Relaxed surfaces of Lu5S2Se6 (P4332)

Miller indices refer to the conventional cell with roughly a = 11.1 Å. A slab's termination, or an adsorbate's site, needn't be the most stable one. Unless it was free, the lattice is the bulk crystal's, which may come from another functional.

A (100) slab (20 Lu, 8 S and 24 Se atoms), relaxed in RPBE with the first 26 atoms held:
52
Lattice="11.4498 0 0 0 11.4498 0 0 0 24.1374" pbc="T T F"
Lu 1.431 4.39 10.541
S 9.864 9.864 10.482
Lu 4.294 1.431 10.637
Se 4.326 4.261 10.568
Lu 7.156 4.294 10.637
Se 7.226 7.124 10.605
Lu 10.115 7.253 10.637
Se 4.363 10.051 10.605
Se 1.464 1.501 10.67
Se 7.123 1.463 10.707
Se 9.986 4.363 10.67
Lu 7.253 10.019 10.734
S 1.276 7.001 10.792
S 7.001 10.174 13.345
Se 1.398 4.261 13.43
Lu 1.528 7.156 13.403
Lu 1.431 1.431 13.5
Se 4.261 1.362 13.467
Se 7.189 4.224 13.468
Lu 10.019 4.294 13.5
Se 10.088 7.123 13.532
Lu 4.39 9.922 13.5
Se 1.501 10.051 13.533
Lu 7.156 1.335 13.597
Se 10.051 1.464 13.569
S 4.139 7.311 13.655
S 0.066 0.064 6.391
Se 4.469 7.258 7.21
Se 1.379 9.995 7.536
Se 4.278 1.329 7.68
Se 9.965 7.186 7.705
Se 7.166 9.992 7.727
Se 7.006 4.331 7.795
S 1.649 4.091 7.851
Lu 4.273 4.527 7.882
Lu 7.21 7.066 7.895
Lu 4.414 9.931 7.928
Lu 1.604 1.529 7.976
Lu 9.968 9.822 7.951
Lu 7.329 4.196 16.161
Lu 10.139 7.244 16.209
Lu 4.243 7.353 16.187
Lu 1.485 10.109 16.242
Lu 9.998 1.197 16.255
Se 1.281 1.394 16.343
S 7.373 1.634 16.287
Se 1.441 7.183 16.41
Se 4.24 9.989 16.432
Se 10.003 4.396 16.457
Se 7.104 7.18 16.602
Se 10.194 9.917 16.928
S 5.791 5.661 17.747

A (100) slab with H added as an adsorbate (1 H, 20 Lu, 8 S and 24 Se atoms), relaxed in RPBE with the first 26 atoms held:
53
Lattice="11.4498 0 0 0 11.4498 0 0 0 24.1374" pbc="T T F"
S 0.066 0.064 5.141
Se 4.469 7.258 5.96
Se 1.379 9.995 6.286
Se 4.278 1.329 6.43
Se 7.006 4.331 6.545
Se 9.965 7.186 6.455
Se 7.166 9.992 6.477
S 1.649 4.091 6.601
Lu 4.273 4.527 6.632
Lu 7.21 7.066 6.645
Lu 1.604 1.529 6.726
Lu 9.968 9.822 6.701
Lu 4.414 9.931 6.678
S 9.864 9.864 9.232
Se 4.326 4.261 9.318
Lu 1.431 4.39 9.291
Lu 4.294 1.431 9.387
Se 1.464 1.501 9.42
Lu 7.156 4.294 9.387
Se 9.986 4.363 9.42
Se 7.226 7.124 9.355
Lu 10.115 7.253 9.387
Se 4.363 10.051 9.355
Se 7.123 1.463 9.457
S 1.276 7.001 9.542
Lu 7.253 10.019 9.484
S 7.015 10.151 12.087
Se 4.259 1.336 12.21
Se 10.038 1.421 12.241
Se 1.423 4.23 12.159
Se 7.172 4.223 12.207
Lu 10.058 4.28 12.239
Lu 1.551 7.111 12.16
Se 1.516 10.004 12.224
Lu 7.123 1.307 12.341
Lu 1.455 1.402 12.338
Se 10.094 7.134 12.269
S 4.187 7.234 12.391
Lu 4.411 9.9 12.369
Lu 7.189 4.255 14.912
Lu 4.387 7.14 14.913
Lu 9.923 7.266 14.948
Lu 9.973 1.274 14.951
S 7.37 1.627 14.997
Lu 1.446 9.985 14.966
Se 1.295 1.313 15.106
Se 9.971 4.328 15.137
Se 1.401 7.162 15.1
Se 4.215 9.849 15.22
Se 7.221 7.008 15.506
Se 10.18 9.974 15.643
S 4.577 4.519 15.823
H 5 4.923 17.047

A (100) slab with H added as an adsorbate (1 H, 20 Lu, 8 S and 24 Se atoms), relaxed in RPBE with the first 26 atoms held:
53
Lattice="11.4498 0 0 0 11.4498 0 0 0 24.1374" pbc="T T F"
S 0.066 0.064 5.141
Se 4.469 7.258 5.96
Se 1.379 9.995 6.286
Se 4.278 1.329 6.43
Se 7.006 4.331 6.545
Se 9.965 7.186 6.455
Se 7.166 9.992 6.477
S 1.649 4.091 6.601
Lu 4.273 4.527 6.632
Lu 7.21 7.066 6.645
Lu 1.604 1.529 6.726
Lu 9.968 9.822 6.701
Lu 4.414 9.931 6.678
S 9.864 9.864 9.232
Se 4.326 4.261 9.318
Lu 1.431 4.39 9.291
Lu 4.294 1.431 9.387
Se 1.464 1.501 9.42
Lu 7.156 4.294 9.387
Se 9.986 4.363 9.42
Se 7.226 7.124 9.355
Lu 10.115 7.253 9.387
Se 4.363 10.051 9.355
Se 7.123 1.463 9.457
S 1.276 7.001 9.542
Lu 7.253 10.019 9.484
Lu 1.573 7.118 12.124
S 7.02 10.145 12.091
Se 4.262 1.337 12.213
Se 1.42 4.238 12.166
Se 7.181 4.236 12.221
Lu 10.058 4.27 12.237
Se 1.52 10.008 12.244
Lu 7.119 1.3 12.328
Lu 1.463 1.415 12.34
Se 10.038 1.417 12.256
Se 10.11 7.14 12.279
S 4.187 7.234 12.408
Lu 4.414 9.904 12.386
Lu 7.194 4.148 14.932
Lu 10.17 7.227 14.926
Lu 9.971 1.216 14.956
S 7.359 1.567 14.998
Lu 4.215 7.15 14.95
Lu 1.495 10.038 14.98
Se 1.278 1.341 15.121
Se 1.444 7.149 15.136
Se 9.946 4.363 15.18
Se 4.236 9.864 15.242
Se 7.319 7.341 15.29
Se 10.222 9.925 15.687
S 5.135 5.05 16.17
H 7.313 7.341 16.77

A (100) slab with OH added as an adsorbate (1 H, 20 Lu, 1 O, 8 S and 24 Se atoms), relaxed in RPBE with the first 26 atoms held:
54
Lattice="11.4498 0 0 0 11.4498 0 0 0 24.1374" pbc="T T F"
S 0.066 0.064 5.141
Se 4.469 7.258 5.96
Se 1.379 9.995 6.286
Se 4.278 1.329 6.43
Se 7.006 4.331 6.545
Se 9.965 7.186 6.455
Se 7.166 9.992 6.477
S 1.649 4.091 6.601
Lu 4.273 4.527 6.632
Lu 7.21 7.066 6.645
Lu 1.604 1.529 6.726
Lu 9.968 9.822 6.701
Lu 4.414 9.931 6.678
S 9.864 9.864 9.232
Se 4.326 4.261 9.318
Lu 1.431 4.39 9.291
Lu 4.294 1.431 9.387
Se 1.464 1.501 9.42
Lu 7.156 4.294 9.387
Se 9.986 4.363 9.42
Se 7.226 7.124 9.355
Lu 10.115 7.253 9.387
Se 4.363 10.051 9.355
Se 7.123 1.463 9.457
S 1.276 7.001 9.542
Lu 7.253 10.019 9.484
Lu 1.571 7.122 12.132
S 7.021 10.161 12.094
Se 4.25 1.338 12.219
Se 1.419 4.232 12.165
Se 7.205 4.223 12.169
Lu 7.11 1.323 12.348
Lu 1.441 1.402 12.349
Se 10.024 1.422 12.286
Lu 10.037 4.281 12.261
S 4.172 7.249 12.34
Se 10.113 7.15 12.284
Se 1.519 10.009 12.261
Lu 4.416 9.877 12.42
H 4.323 4.267 13.961
O 4.801 4.746 14.66
Se 7.257 7.269 14.835
Lu 6.967 4.315 14.917
Lu 4.353 6.917 14.906
Lu 10.164 7.214 14.948
Lu 9.932 1.269 14.992
S 7.316 1.684 15.008
Lu 1.49 10.01 15.002
Se 1.268 1.334 15.125
Se 1.48 7.114 15.125
Se 9.869 4.38 15.155
Se 4.229 9.749 15.226
Se 10.225 9.93 15.678
S 6.448 6.333 16.736

A (100) slab with OH added as an adsorbate (1 H, 20 Lu, 1 O, 8 S and 24 Se atoms), relaxed in RPBE with the first 26 atoms held:
54
Lattice="11.4498 0 0 0 11.4498 0 0 0 24.1374" pbc="T T F"
S 0.066 0.064 5.141
Se 4.469 7.258 5.96
Se 1.379 9.995 6.286
Se 4.278 1.329 6.43
Se 7.006 4.331 6.545
Se 9.965 7.186 6.455
Se 7.166 9.992 6.477
S 1.649 4.091 6.601
Lu 4.273 4.527 6.632
Lu 7.21 7.066 6.645
Lu 1.604 1.529 6.726
Lu 9.968 9.822 6.701
Lu 4.414 9.931 6.678
S 9.864 9.864 9.232
Se 4.326 4.261 9.318
Lu 1.431 4.39 9.291
Lu 4.294 1.431 9.387
Se 1.464 1.501 9.42
Lu 7.156 4.294 9.387
Se 9.986 4.363 9.42
Se 7.226 7.124 9.355
Lu 10.115 7.253 9.387
Se 4.363 10.051 9.355
Se 7.123 1.463 9.457
S 1.276 7.001 9.542
Lu 7.253 10.019 9.484
Lu 1.504 7.154 12.145
S 7.037 10.099 12.082
Se 4.299 1.325 12.204
Se 10.077 1.463 12.232
Se 7.151 4.196 12.208
Se 1.411 4.278 12.163
Se 1.54 10.05 12.248
Lu 7.177 1.246 12.306
Lu 1.491 1.463 12.321
Lu 10.035 4.337 12.262
Se 10.071 7.171 12.329
S 4.14 7.23 12.436
Lu 4.426 9.882 12.373
Lu 10.056 1.378 14.945
Lu 7.107 3.967 14.892
S 7.399 1.43 14.977
Lu 4.124 7.152 14.974
Lu 1.544 10.137 14.984
Se 1.39 1.452 15.083
Se 9.837 4.356 15.136
Lu 10.089 7.378 15.131
Se 1.401 7.237 15.187
Se 4.309 9.851 15.221
Se 10.328 10.144 15.652
S 4.711 4.696 15.9
Se 6.415 6.188 16.421
O 8.668 7.448 16.624
H 8.509 8.236 17.164

A (100) slab (20 Lu, 8 S and 24 Se atoms), relaxed in RPBE with the first 26 atoms held:
52
Lattice="11.4498 0 0 0 11.4498 0 0 0 24.1374" pbc="T T F"
S 0.066 0.064 5.141
Se 4.469 7.258 5.96
Se 1.379 9.995 6.286
Se 4.278 1.329 6.43
Se 7.006 4.331 6.545
Se 9.965 7.186 6.455
Se 7.166 9.992 6.477
S 1.649 4.091 6.601
Lu 4.273 4.527 6.632
Lu 7.21 7.066 6.645
Lu 1.604 1.529 6.726
Lu 9.968 9.822 6.701
Lu 4.414 9.931 6.678
S 9.864 9.864 9.232
Se 4.326 4.261 9.318
Lu 1.431 4.39 9.291
Lu 4.294 1.431 9.387
Se 1.464 1.501 9.42
Lu 7.156 4.294 9.387
Se 9.986 4.363 9.42
Se 7.226 7.124 9.355
Lu 10.115 7.253 9.387
Se 4.363 10.051 9.355
Se 7.123 1.463 9.457
S 1.276 7.001 9.542
Lu 7.253 10.019 9.484
Lu 1.563 7.107 12.134
S 7.008 10.147 12.093
Se 4.253 1.347 12.214
Se 10.028 1.4 12.24
Se 1.433 4.228 12.167
Se 7.191 4.23 12.215
Lu 10.083 4.258 12.214
Se 1.498 9.997 12.219
Lu 7.108 1.301 12.317
Lu 1.451 1.402 12.332
Se 10.113 7.118 12.318
Lu 4.397 9.922 12.346
S 4.18 7.247 12.444
Lu 9.957 1.134 14.934
Lu 7.346 4.154 14.89
Lu 1.443 10.026 14.949
S 7.35 1.591 15.007
Lu 10.148 7.165 14.981
Lu 4.258 7.298 14.968
Se 1.249 1.321 15.115
Se 10.024 4.317 15.177
Se 1.452 7.129 15.167
Se 4.206 9.95 15.213
Se 7.109 7.142 15.517
Se 10.159 9.853 15.636
S 5.754 5.54 16.487
